Relaxed structures from a DFT study of CH3N(CH)NH2 adsorbed on Ru(0001)

They can include metastable forms and reference structures, such as a clean host or a free molecule. Learned potentials proposed many of the starting structures, and made any amorphous part.

A slab (C2H6N2Ru64), relaxed in rev-vdW-DF2 with the first 32 atoms held:
74
Lattice="10.8425 0 0 -5.4212 9.3898 0 0 0 25" pbc="T T F"
Ru 0 1.565 6
Ru 2.711 1.565 6
Ru 5.421 1.565 6
Ru 8.132 1.565 6
Ru -1.355 3.912 6
Ru 1.355 3.912 6
Ru 4.066 3.912 6
Ru 6.777 3.912 6
Ru -2.711 6.26 6
Ru 0 6.26 6
Ru 2.711 6.26 6
Ru 5.421 6.26 6
Ru -4.066 8.607 6
Ru -1.355 8.607 6
Ru 1.355 8.607 6
Ru 4.066 8.607 6
Ru 1.355 0.783 8.138
Ru 4.066 0.783 8.138
Ru 6.777 0.783 8.138
Ru 9.487 0.783 8.138
Ru 0 3.13 8.138
Ru 2.711 3.13 8.138
Ru 5.421 3.13 8.138
Ru 8.132 3.13 8.138
Ru -1.355 5.477 8.138
Ru 1.355 5.477 8.138
Ru 4.066 5.477 8.138
Ru 6.777 5.477 8.138
Ru -2.711 7.825 8.138
Ru 0 7.825 8.138
Ru 2.711 7.825 8.138
Ru 5.421 7.825 8.138
Ru -1.346 3.915 10.241
Ru 0.014 6.264 10.249
Ru 0.004 1.574 10.282
Ru 2.716 1.558 10.267
Ru 5.43 1.562 10.264
Ru 8.14 1.553 10.268
Ru 1.35 3.91 10.28
Ru 4.075 3.909 10.27
Ru 6.782 3.899 10.265
Ru -2.696 6.26 10.272
Ru 2.726 6.252 10.273
Ru 5.417 6.261 10.27
Ru -4.062 8.599 10.267
Ru -1.351 8.6 10.267
Ru 1.358 8.608 10.272
Ru 4.077 8.603 10.276
Ru 9.495 0.74 12.332
Ru 1.355 0.78 12.334
Ru 4.066 0.779 12.329
Ru 6.777 0.773 12.33
Ru 2.702 3.129 12.33
Ru 5.383 3.099 12.318
Ru 1.397 5.495 12.325
Ru 4.056 5.465 12.331
Ru -2.697 7.839 12.334
Ru -0.006 7.81 12.332
Ru 2.711 7.826 12.329
Ru 5.424 7.836 12.332
Ru 0.028 3.093 12.369
Ru 8.091 3.087 12.398
Ru 6.778 5.47 12.363
Ru -1.329 5.565 12.383
C -1.467 4.16 13.827
N 8.098 3.811 14.415
H -0.631 3.788 14.471
N 7.182 4.948 14.461
H 6.306 4.632 14.898
H -3.231 5.71 15.011
H 8.756 2.142 15.473
C 8.068 2.982 15.628
H 7.055 2.582 15.766
H 8.376 3.575 16.506

A slab (C2H6N2Ru64), relaxed in rev-vdW-DF2 with the first 32 atoms held:
74
Lattice="10.8425 0 0 -5.4212 9.3898 0 0 0 25" pbc="T T F"
Ru 0 1.565 6
Ru 2.711 1.565 6
Ru 5.421 1.565 6
Ru 8.132 1.565 6
Ru -1.355 3.912 6
Ru 1.355 3.912 6
Ru 4.066 3.912 6
Ru 6.777 3.912 6
Ru -2.711 6.26 6
Ru 0 6.26 6
Ru 2.711 6.26 6
Ru 5.421 6.26 6
Ru -4.066 8.607 6
Ru -1.355 8.607 6
Ru 1.355 8.607 6
Ru 4.066 8.607 6
Ru 1.355 0.783 8.138
Ru 4.066 0.783 8.138
Ru 6.777 0.783 8.138
Ru 9.487 0.783 8.138
Ru 0 3.13 8.138
Ru 2.711 3.13 8.138
Ru 5.421 3.13 8.138
Ru 8.132 3.13 8.138
Ru -1.355 5.477 8.138
Ru 1.355 5.477 8.138
Ru 4.066 5.477 8.138
Ru 6.777 5.477 8.138
Ru -2.711 7.825 8.138
Ru 0 7.825 8.138
Ru 2.711 7.825 8.138
Ru 5.421 7.825 8.138
Ru 5.436 6.233 10.23
Ru -4.064 8.594 10.245
Ru -0.008 1.572 10.268
Ru 2.737 1.571 10.26
Ru 5.435 1.56 10.273
Ru 8.146 1.563 10.251
Ru -1.351 3.907 10.277
Ru 1.364 3.909 10.268
Ru 4.066 3.912 10.269
Ru 6.79 3.907 10.273
Ru -2.705 6.263 10.282
Ru 0.007 6.259 10.266
Ru 2.722 6.257 10.27
Ru -1.352 8.601 10.276
Ru 1.363 8.611 10.276
Ru 4.072 8.612 10.272
Ru 1.381 0.81 12.309
Ru 4.13 0.806 12.321
Ru 6.789 0.783 12.334
Ru 2.729 3.148 12.329
Ru 5.422 3.138 12.331
Ru 8.142 3.125 12.336
Ru -0.006 3.169 12.334
Ru -1.344 5.474 12.336
Ru 1.357 5.479 12.335
Ru 4.074 5.481 12.325
Ru 6.78 5.456 12.325
Ru 0.01 7.824 12.337
Ru 2.669 7.804 12.332
Ru 5.373 7.828 12.343
Ru -2.729 7.849 12.398
Ru 9.564 0.746 12.453
C 5.231 9.051 13.982
N 1.155 0.172 14.334
N -3.292 8.447 14.462
H -2.457 8.812 14.942
H 4.626 8.846 14.886
H -3.72 7.694 15.025
H 0.492 1.873 15.335
C 1.21 1.062 15.506
H 2.217 1.492 15.601
H 0.935 0.503 16.419

A slab (C2H6N2Ru64), relaxed in rev-vdW-DF2 with the first 32 atoms held:
74
Lattice="10.8425 0 0 -5.4212 9.3898 0 0 0 25" pbc="T T F"
Ru 0 1.565 6
Ru 2.711 1.565 6
Ru 5.421 1.565 6
Ru 8.132 1.565 6
Ru -1.355 3.912 6
Ru 1.355 3.912 6
Ru 4.066 3.912 6
Ru 6.777 3.912 6
Ru -2.711 6.26 6
Ru 0 6.26 6
Ru 2.711 6.26 6
Ru 5.421 6.26 6
Ru -4.066 8.607 6
Ru -1.355 8.607 6
Ru 1.355 8.607 6
Ru 4.066 8.607 6
Ru 1.355 0.783 8.138
Ru 4.066 0.783 8.138
Ru 6.777 0.783 8.138
Ru 9.487 0.783 8.138
Ru 0 3.13 8.138
Ru 2.711 3.13 8.138
Ru 5.421 3.13 8.138
Ru 8.132 3.13 8.138
Ru -1.355 5.477 8.138
Ru 1.355 5.477 8.138
Ru 4.066 5.477 8.138
Ru 6.777 5.477 8.138
Ru -2.711 7.825 8.138
Ru 0 7.825 8.138
Ru 2.711 7.825 8.138
Ru 5.421 7.825 8.138
Ru 0.002 6.246 10.246
Ru 0.001 1.547 10.274
Ru 2.723 1.56 10.268
Ru 5.431 1.561 10.264
Ru 8.144 1.56 10.27
Ru -1.346 3.925 10.28
Ru 1.357 3.891 10.254
Ru 4.072 3.914 10.267
Ru 6.788 3.914 10.269
Ru -2.692 6.25 10.26
Ru 2.727 6.252 10.261
Ru 5.431 6.259 10.274
Ru -4.067 8.604 10.277
Ru -1.37 8.61 10.257
Ru 1.366 8.614 10.261
Ru 4.072 8.602 10.28
Ru 1.369 0.779 12.334
Ru 4.067 0.788 12.324
Ru 6.785 0.839 12.319
Ru 9.488 0.782 12.338
Ru -0.004 3.076 12.323
Ru 2.717 3.128 12.328
Ru 5.425 3.133 12.332
Ru 8.139 3.137 12.339
Ru 1.394 5.4 12.35
Ru 4.08 5.459 12.332
Ru 6.813 5.479 12.337
Ru -2.738 7.832 12.328
Ru 5.43 7.813 12.337
Ru -0.003 7.872 12.313
Ru 2.674 7.809 12.395
Ru -1.315 5.495 12.457
C 0.19 5.865 13.947
N 0.414 7.282 14.318
N 1.867 7.578 14.459
H 0.096 5.226 14.846
H 2.307 6.826 15.013
H 1.954 8.476 14.955
H -1.4 7.538 15.311
C -0.34 7.753 15.494
H -0.213 8.839 15.607
H 0.002 7.221 16.4

A slab (C2H6N2Ru64), relaxed in rev-vdW-DF2 with the first 32 atoms held:
74
Lattice="10.8425 0 0 -5.4212 9.3898 0 0 0 25" pbc="T T F"
Ru 0 1.565 6
Ru 2.711 1.565 6
Ru 5.421 1.565 6
Ru 8.132 1.565 6
Ru -1.355 3.912 6
Ru 1.355 3.912 6
Ru 4.066 3.912 6
Ru 6.777 3.912 6
Ru -2.711 6.26 6
Ru 0 6.26 6
Ru 2.711 6.26 6
Ru 5.421 6.26 6
Ru -4.066 8.607 6
Ru -1.355 8.607 6
Ru 1.355 8.607 6
Ru 4.066 8.607 6
Ru 1.355 0.783 8.138
Ru 4.066 0.783 8.138
Ru 6.777 0.783 8.138
Ru 9.487 0.783 8.138
Ru 0 3.13 8.138
Ru 2.711 3.13 8.138
Ru 5.421 3.13 8.138
Ru 8.132 3.13 8.138
Ru -1.355 5.477 8.138
Ru 1.355 5.477 8.138
Ru 4.066 5.477 8.138
Ru 6.777 5.477 8.138
Ru -2.711 7.825 8.138
Ru 0 7.825 8.138
Ru 2.711 7.825 8.138
Ru 5.421 7.825 8.138
Ru 0.006 6.248 10.239
Ru 5.43 6.253 10.241
Ru 0.004 1.557 10.273
Ru 2.718 1.551 10.279
Ru 5.43 1.556 10.273
Ru 8.139 1.556 10.261
Ru -1.349 3.912 10.267
Ru 1.358 3.916 10.27
Ru 4.073 3.917 10.271
Ru 6.782 3.911 10.269
Ru 2.719 6.246 10.267
Ru -2.702 6.253 10.274
Ru -4.06 8.602 10.269
Ru -1.352 8.605 10.268
Ru 1.357 8.605 10.27
Ru 4.08 8.603 10.268
Ru 1.346 0.762 12.334
Ru 4.081 0.76 12.335
Ru 6.77 0.8 12.328
Ru 9.498 0.799 12.329
Ru -0.013 3.118 12.333
Ru 2.711 3.088 12.316
Ru 5.439 3.119 12.332
Ru 8.133 3.122 12.335
Ru -1.333 5.473 12.333
Ru 6.76 5.469 12.329
Ru -2.709 7.814 12.333
Ru -0.023 7.821 12.318
Ru 5.448 7.825 12.323
Ru 1.365 5.443 12.398
Ru 4.054 5.442 12.406
Ru 2.718 7.843 12.361
C 2.732 5.305 14.043
N 2.612 7.641 14.526
H 2.719 4.343 14.591
H 1.667 7.998 14.758
N 2.764 6.306 15.02
H 3.309 8.247 14.978
H 1.006 6.19 16.208
C 2.106 6.097 16.303
H 2.347 5.09 16.663
H 2.474 6.83 17.034

A slab (C2H6N2Ru64), relaxed in rev-vdW-DF2 with the first 32 atoms held:
74
Lattice="10.8425 0 0 -5.4212 9.3898 0 0 0 25" pbc="T T F"
Ru 0 1.565 6
Ru 2.711 1.565 6
Ru 5.421 1.565 6
Ru 8.132 1.565 6
Ru -1.355 3.912 6
Ru 1.355 3.912 6
Ru 4.066 3.912 6
Ru 6.777 3.912 6
Ru -2.711 6.26 6
Ru 0 6.26 6
Ru 2.711 6.26 6
Ru 5.421 6.26 6
Ru -4.066 8.607 6
Ru -1.355 8.607 6
Ru 1.355 8.607 6
Ru 4.066 8.607 6
Ru 1.355 0.783 8.138
Ru 4.066 0.783 8.138
Ru 6.777 0.783 8.138
Ru 9.487 0.783 8.138
Ru 0 3.13 8.138
Ru 2.711 3.13 8.138
Ru 5.421 3.13 8.138
Ru 8.132 3.13 8.138
Ru -1.355 5.477 8.138
Ru 1.355 5.477 8.138
Ru 4.066 5.477 8.138
Ru 6.777 5.477 8.138
Ru -2.711 7.825 8.138
Ru 0 7.825 8.138
Ru 2.711 7.825 8.138
Ru 5.421 7.825 8.138
Ru 2.709 6.249 10.233
Ru 0.004 1.562 10.273
Ru 2.721 1.553 10.27
Ru 5.431 1.563 10.276
Ru 8.141 1.561 10.265
Ru -1.348 3.91 10.266
Ru 1.359 3.911 10.258
Ru 4.071 3.911 10.277
Ru 6.786 3.91 10.267
Ru 0.016 6.246 10.27
Ru -2.703 6.258 10.27
Ru 5.423 6.252 10.283
Ru -4.059 8.602 10.271
Ru -1.353 8.609 10.273
Ru 1.371 8.605 10.277
Ru 4.07 8.606 10.271
Ru 1.352 0.781 12.329
Ru 4.081 0.784 12.333
Ru 6.775 0.807 12.329
Ru 9.496 0.794 12.332
Ru 0.008 3.143 12.336
Ru 2.708 3.079 12.323
Ru 5.423 3.128 12.329
Ru 8.135 3.129 12.332
Ru -1.34 5.478 12.334
Ru 6.79 5.48 12.332
Ru -2.714 7.814 12.332
Ru -0.032 7.85 12.321
Ru 5.466 7.849 12.326
Ru 1.292 5.427 12.413
Ru 4.125 5.463 12.373
Ru 2.716 7.879 12.408
C 2.622 6.188 13.742
H 3.474 5.512 14.195
N 2.486 7.377 14.53
H 0.553 6.897 14.722
H 4.53 7.553 14.99
H 0.891 8.51 14.977
N 1.212 7.551 15.181
C 3.562 7.717 15.482
H 3.469 8.778 15.748
H 3.46 7.093 16.382
